Relaxed structures: amorphous Zn71Al29 oxide

A learned potential made each cell by melting and quenching, and DFT then relaxed it at 0 K.

A cell of the glass, with its volume free (Al14O55Zn34), relaxed in r2SCAN+rVV10:
103
Lattice="10.6743 0 0 0 10.6743 0 0 0 10.6743" pbc="T T T"
O 4.77 0.353 0.196
O 1.621 7.99 0.261
Zn 0.039 3.098 0.395
O 10.664 5.178 0.406
Zn 1.751 6.063 0.399
Al 8.577 8.445 0.396
O 9.847 9.713 0.652
Zn 6.48 10.442 0.705
Zn 7.871 2.407 0.753
O 3.907 3.037 0.777
Zn 4.538 7.583 0.751
Zn 7.074 5.569 0.88
O 3.521 5.954 1.22
Zn 3.118 0.151 1.444
O 8.514 6.918 1.469
O 7.495 9.17 1.716
O 7.676 4.005 1.866
Al 1.835 8.464 1.945
O 0.014 2.167 2.026
O 5.995 6.812 2.001
O 3.608 8.836 1.994
O 6.935 1.239 2.065
Zn 10.241 0.24 2.215
Zn 10.151 6.222 2.27
O 1.378 10.115 2.431
Al 3.616 3.021 2.51
Zn 4.674 5.671 2.827
O 1.085 7.167 2.847
Al 7.317 7.758 2.784
O 3.558 1.318 2.984
O 2.224 3.958 2.993
Zn 6.448 2.809 3.079
Al 0.716 3.127 3.314
O 4.931 3.858 3.278
Zn 7.315 10.489 3.365
Zn 8.689 4.153 3.484
O 10.443 4.623 3.473
Zn 2.008 5.745 3.85
Zn 4.343 8.627 3.773
O 9.185 0.042 3.949
O 6.27 8.75 3.927
O 8.627 7.508 3.996
Zn 1.912 0.206 4.208
O 3.85 6.703 4.291
Zn 4.732 1.041 4.596
O 0.983 1.966 4.608
Zn 9.824 8.904 4.555
O 7.633 3.11 4.689
O 3.629 10.071 5.011
O 6.638 0.533 5.221
O 0.846 9.499 5.229
Zn 8.526 1.394 5.351
O 6.397 5.718 5.483
O 1.252 5.934 5.612
O 4.459 2.451 5.803
Al 4.85 6.502 5.764
Zn 7.993 6.955 5.767
Zn 6.541 9.367 5.791
Zn 1.457 7.778 5.857
Al 7.282 4.259 6.017
O 8.855 5.083 6.164
Al 0.871 2.162 6.34
Zn 3.545 3.908 6.433
O 10.019 7.558 6.439
O 4.978 8.145 6.386
Al 10.406 5.82 6.483
O 9.797 2.053 6.743
Al 3.838 9.464 6.661
O 1.661 3.645 6.893
O 3.983 5.648 6.99
O 1.825 0.933 7.147
O 7.499 8.384 7.133
Zn 0.842 9.999 7.123
Zn 5.178 1.746 7.408
O 6.675 3.434 7.44
O 2.483 8.583 7.42
O 4.833 10.421 7.794
Zn 9.22 8.313 8.031
O 0.092 5.51 8.221
Zn 3.434 6.949 8.358
Zn 9.511 2.804 8.479
Al 1.473 4.421 8.453
Zn 6.21 8.759 8.549
O 10.303 9.84 8.55
O 3.984 2.402 8.835
Zn 2.193 1.589 8.945
Al 6.842 3.961 9.103
O 0.863 3.022 9.331
O 8.548 4.399 9.314
O 2.626 5.397 9.337
O 4.612 8.104 9.538
Zn 3.807 9.915 9.488
Zn 9.048 0.097 9.723
Al 9.696 5.693 9.658
O 9.121 7.341 9.704
O 7.5 9.528 9.87
O 6.459 2.498 10.036
O 5.973 5.22 9.972
Zn 0.767 9.467 10.12
O 2.225 0.101 10.22
O 9.239 1.888 10.197
Al 4.801 2.037 10.337
Zn 4.153 4.751 10.458

A cell of the glass, with its volume free (Al14O55Zn34), relaxed in r2SCAN+rVV10:
103
Lattice="10.604 0 0 0 10.604 0 0 0 10.604" pbc="T T T"
O 7.608 4.47 0.139
O 2.43 10.443 0.106
O 10.356 1.91 0.202
O 5.838 9.619 0.385
Al 6.771 0.509 0.489
O 5.717 1.875 0.521
Zn 0.665 6.013 0.516
Zn 9.508 0.345 0.823
Al 5.658 7.953 1.125
O 3.827 7.729 1.176
Al 10.584 3.365 1.336
Zn 6.253 3.619 1.274
Zn 8.381 6.013 1.306
Al 3.193 2.851 1.418
Al 10.423 8.594 1.56
O 4.365 4.12 1.661
O 1.145 7.465 1.671
O 6.622 6.589 1.84
O 7.833 0.349 1.886
O 1.611 3.288 2.071
O 9.881 4.973 2.055
Zn 2.249 10.59 2.08
O 0.294 10.147 2.303
O 3.488 1.413 2.423
O 9.005 8.008 2.386
Al 2.69 7.7 2.488
O 9.778 2.657 2.846
O 5.84 8.564 2.917
Zn 7.67 9.343 3.003
O 6.505 2.863 3.137
Zn 8.125 1.712 3.319
Zn 3.904 4.753 3.339
Zn 5.058 1.659 3.413
O 2.768 9.202 3.444
Al 6.512 6.849 3.626
Al 9.302 4.225 3.7
O 2.863 6.446 3.708
O 7.948 5.445 3.882
Zn 1.248 3.04 3.985
Zn 10.418 9.786 4.117
Zn 9.051 7.043 4.193
Zn 4.674 9.47 4.171
O 5.298 5.783 4.386
O 8.572 10.589 4.411
O 2.907 3.787 4.693
Zn 6.613 4.102 4.659
Zn 1.108 6.286 4.711
O 0.05 4.732 4.781
O 5.439 0.512 4.939
O 7.397 7.857 4.88
O 10.56 7.908 4.875
O 8.552 3.081 5.052
Al 3.865 6.549 5.351
Zn 2.244 8.987 5.454
Zn 9.585 1.28 5.644
O 4.48 8.155 5.567
O 0.711 2.178 5.743
Zn 7.134 10.205 5.678
O 0.553 10.247 5.876
O 2.232 7.1 6.101
O 5.94 3.279 6.351
Al 2.844 3.894 6.435
Zn 4.595 1.218 6.637
Zn 10.476 3.868 6.583
O 4.003 5.267 6.636
O 3.025 10.381 6.578
Zn 10.247 8.718 6.708
Al 1.681 0.984 6.776
Zn 7.719 2.826 6.893
Zn 7.186 7.52 6.89
O 8.271 0.927 7.072
O 3.011 2.291 7.107
O 6.308 9.269 7.155
Al 5.501 4.68 7.342
Zn 4.395 9.062 7.305
O 1.523 4.574 7.462
O 6.813 5.799 7.586
O 8.729 8.36 7.839
Zn 1.825 6.555 7.887
O 9.238 3.39 8.021
O 0.808 0.725 8.358
O 0.634 8.04 8.366
Zn 7.065 10.472 8.382
O 5.133 0.723 8.52
Zn 9.504 1.497 8.786
O 5.08 4.198 8.954
O 3.458 8.612 8.952
Zn 1.594 9.505 9.178
Al 9.675 7.996 9.259
Zn 4.837 2.406 9.449
Zn 2.138 4.196 9.36
Zn 9.203 4.554 9.559
Zn 6.426 5.527 9.64
O 2.461 6.117 9.726
O 8.031 0.591 9.838
Zn 1.494 1.469 10.044
Al 3.764 7.234 10.045
Zn 4.257 10.23 9.973
O 5.505 7.105 10.07
O 9.452 6.512 10.152
O 2.959 2.692 10.26
O 0.415 4.278 10.38
O 10.056 9.17 10.541

A cell of the glass, with its volume free (Al14O55Zn34), relaxed in r2SCAN+rVV10:
103
Lattice="10.8035 0 0 0 10.8035 0 0 0 10.8035" pbc="T T T"
Zn 3.163 8.441 0.031
Zn 2.282 5.468 0.088
O 6.972 8.798 0.454
O 2.208 3.682 0.636
O 3.899 10.209 0.744
O 7.652 3.447 0.783
Zn 8.054 7.056 0.917
O 3.247 6.742 0.995
Zn 8.3 10.129 1.007
Al 10.722 8.442 1.228
Al 8.462 1.982 1.267
Zn 4.02 3.192 1.287
Zn 0.519 0.694 1.414
O 5.132 4.762 1.595
O 10.127 10.078 1.631
Zn 5.519 9.182 1.731
Zn 0.884 3.318 2.002
Al 6.77 4.352 1.999
O 9.965 2.3 2.118
O 7.557 0.818 2.168
Al 4.363 6.198 2.242
Zn 3.549 0.407 2.417
O 7.597 5.827 2.445
O 1.288 8.151 2.361
O 4.696 1.954 2.496
O 1.748 1.584 2.614
O 9.468 7.785 2.552
O 5.366 7.53 2.666
O 0.355 5.017 2.792
Zn 1.669 6.414 2.884
Al 6.161 1.277 3.182
Zn 9.412 5.967 3.169
O 5.491 10.347 3.176
O 6.971 3.204 3.347
O 3.31 5.856 3.642
Zn 1.65 9.229 3.809
Zn 9.912 1.688 3.92
Zn 6.673 7.297 4.043
Zn 9.587 9.004 4.059
O 2.954 10.476 4.128
Zn 1.96 1.324 4.539
Al 7.242 4.285 4.704
Zn 0.295 4.569 4.711
O 8.891 4.93 4.824
O 9.474 0.199 4.921
O 6.25 1.055 4.94
O 6.011 5.543 4.919
O 7.834 8.68 4.948
Zn 4.765 9.824 4.868
O 0.445 2.713 5.046
Zn 4.157 6.516 5.212
O 0.39 9.076 5.208
Zn 7.666 10.593 5.481
O 0.141 6.228 5.634
O 5.298 8.021 5.749
O 7.011 3.415 6.227
O 1.99 1.337 6.487
Al 6.18 1.863 6.452
Al 9.461 5.65 6.485
Zn 1.069 7.732 6.462
Zn 7.066 8.042 6.645
Zn 10.644 10.457 6.572
O 2.902 7.05 6.739
O 4.204 10.204 6.665
Al 0.653 2.529 6.877
Zn 6.178 5.243 6.979
O 7.83 6.219 7.004
O 10.069 3.988 7.093
O 7.477 0.909 7.22
Al 3.456 0.802 7.295
O 4.706 2.053 7.336
Zn 8.595 2.664 7.305
Zn 4.141 8.469 7.459
O 10.268 1.382 7.594
O 0.555 9.149 7.907
O 4.742 4.951 8.149
Zn 3.033 5.674 8.087
O 1.436 3.427 8.249
O 10.085 6.262 8.162
O 7.365 8.587 8.449
Al 0.129 4.701 8.646
O 7.244 3.11 8.911
Zn 5.199 3.254 8.891
Zn 8.396 7.002 8.939
O 3.03 0.38 8.954
Zn 7.335 1.047 9.157
O 1.483 5.852 9.246
Zn 0.272 7.653 9.268
Zn 1.305 10.267 9.346
O 4.553 8.332 9.37
Zn 10.16 1.834 9.53
Al 6.171 9.009 9.638
O 5.877 10.762 9.677
Zn 2.241 2.472 9.799
O 9.858 3.832 9.808
Al 8.114 4.172 10.041
Al 4.299 0.48 10.187
O 7.602 5.805 10.203
O 4.26 2.269 10.302
O 0.916 1.124 10.378
O 8.685 1.035 10.56
O 1.264 8.776 10.631
O 9.72 7.656 10.746

A cell of the glass, with its volume free (Al14O55Zn34), relaxed in r2SCAN+rVV10:
103
Lattice="10.7137 0 0 0 10.7137 0 0 0 10.7137" pbc="T T T"
Al 9.166 1.856 0.093
O 4.132 5.274 0.41
Al 2.371 5.437 0.409
Al 3.936 10.057 0.366
Zn 4.88 7.044 0.519
O 8.497 9.674 0.554
O 2.915 0.726 0.738
O 5.521 0.105 0.809
Al 0.542 3.496 0.91
Zn 7.942 5.718 0.934
O 2.048 7.151 0.92
O 6.752 7.331 0.978
Zn 0.162 7.728 1.3
Zn 1.112 0.516 1.409
O 8.23 1.708 1.542
Zn 4.717 1.863 1.451
O 4.245 8.71 1.483
O 1.274 4.85 1.757
O 9.382 6.9 2.04
O 0.534 2.241 2.12
O 1.018 9.357 2.154
Zn 8.469 10.633 2.191
O 8.385 4.476 2.303
Zn 2.657 8.141 2.497
O 5.996 3.007 2.561
Zn 7.769 7.884 2.604
Zn 5.436 9.881 2.618
Al 7.751 2.922 2.692
Zn 2.074 3.641 3.093
O 3.583 2.264 3.186
O 7.181 9.592 3.314
Zn 9.351 5.537 3.51
O 3.747 4.795 3.68
O 9.677 10.649 3.741
Al 4.825 3.428 3.771
Al 0.518 9.822 3.78
O 1.564 0.415 4.141
Zn 10.413 1.903 4.089
O 8.453 2.46 4.226
O 3.448 7.815 4.204
O 4.51 10.624 4.152
Al 3.154 0.99 4.352
O 7.915 6.949 4.381
O 0.959 3.366 4.622
Al 3.707 6.169 4.734
O 0.566 8.442 4.822
Zn 8.109 10.219 4.929
Zn 9.656 7.535 5.23
O 10.233 5.593 5.308
Zn 4.632 9.141 5.325
O 5.515 3.127 5.404
O 5.264 6.199 5.495
Zn 7.281 2.203 5.71
Al 1.04 4.702 5.722
Al 6.764 7.095 5.711
O 2.336 5.907 5.858
O 2.944 1.754 5.955
Zn 1.954 7.904 6.09
O 8.876 8.93 6.272
O 6.262 8.629 6.432
O 7.48 0.439 6.528
O 10.599 1.116 6.504
Zn 6.017 4.654 6.568
Zn 9.062 4.921 6.697
O 3.433 9.044 6.836
Al 1.38 1.967 6.863
Zn 4.092 2.828 6.898
O 7.401 5.951 6.913
Zn 10.48 9.919 6.917
O 8.203 3.281 7.184
O 1.15 3.702 7.193
Al 7.638 9.507 7.582
Zn 8.908 1.429 7.674
O 0.897 8.523 7.708
O 4.706 4.21 7.985
Zn 2.367 10.131 8.028
Zn 4.853 8.781 8.191
O 2.044 1.244 8.355
O 9.836 5.474 8.46
Zn 3.735 5.802 8.477
O 9.164 10.294 8.463
Zn 9.957 7.41 8.596
O 8.062 8.009 8.727
Zn 6.935 6.461 8.775
Zn 0.778 4.559 8.881
O 6.316 9.943 8.883
Zn 8.47 3.899 9.116
O 5.08 7.055 9.083
O 2.061 6.041 9.324
O 7.995 1.879 9.493
O 3.323 9.339 9.6
Zn 1.87 7.99 9.721
Zn 6.32 0.967 9.852
Zn 2.856 2.027 9.912
O 7.12 4.957 10.014
Zn 5.352 4.138 10.098
Al 9.751 9.899 10.075
O 4.833 2.314 10.188
O 10.698 8.418 10.166
O 1.839 3.654 10.363
Zn 7.088 8.769 10.369
O 10.475 0.677 10.648
O 9.852 3.474 10.585
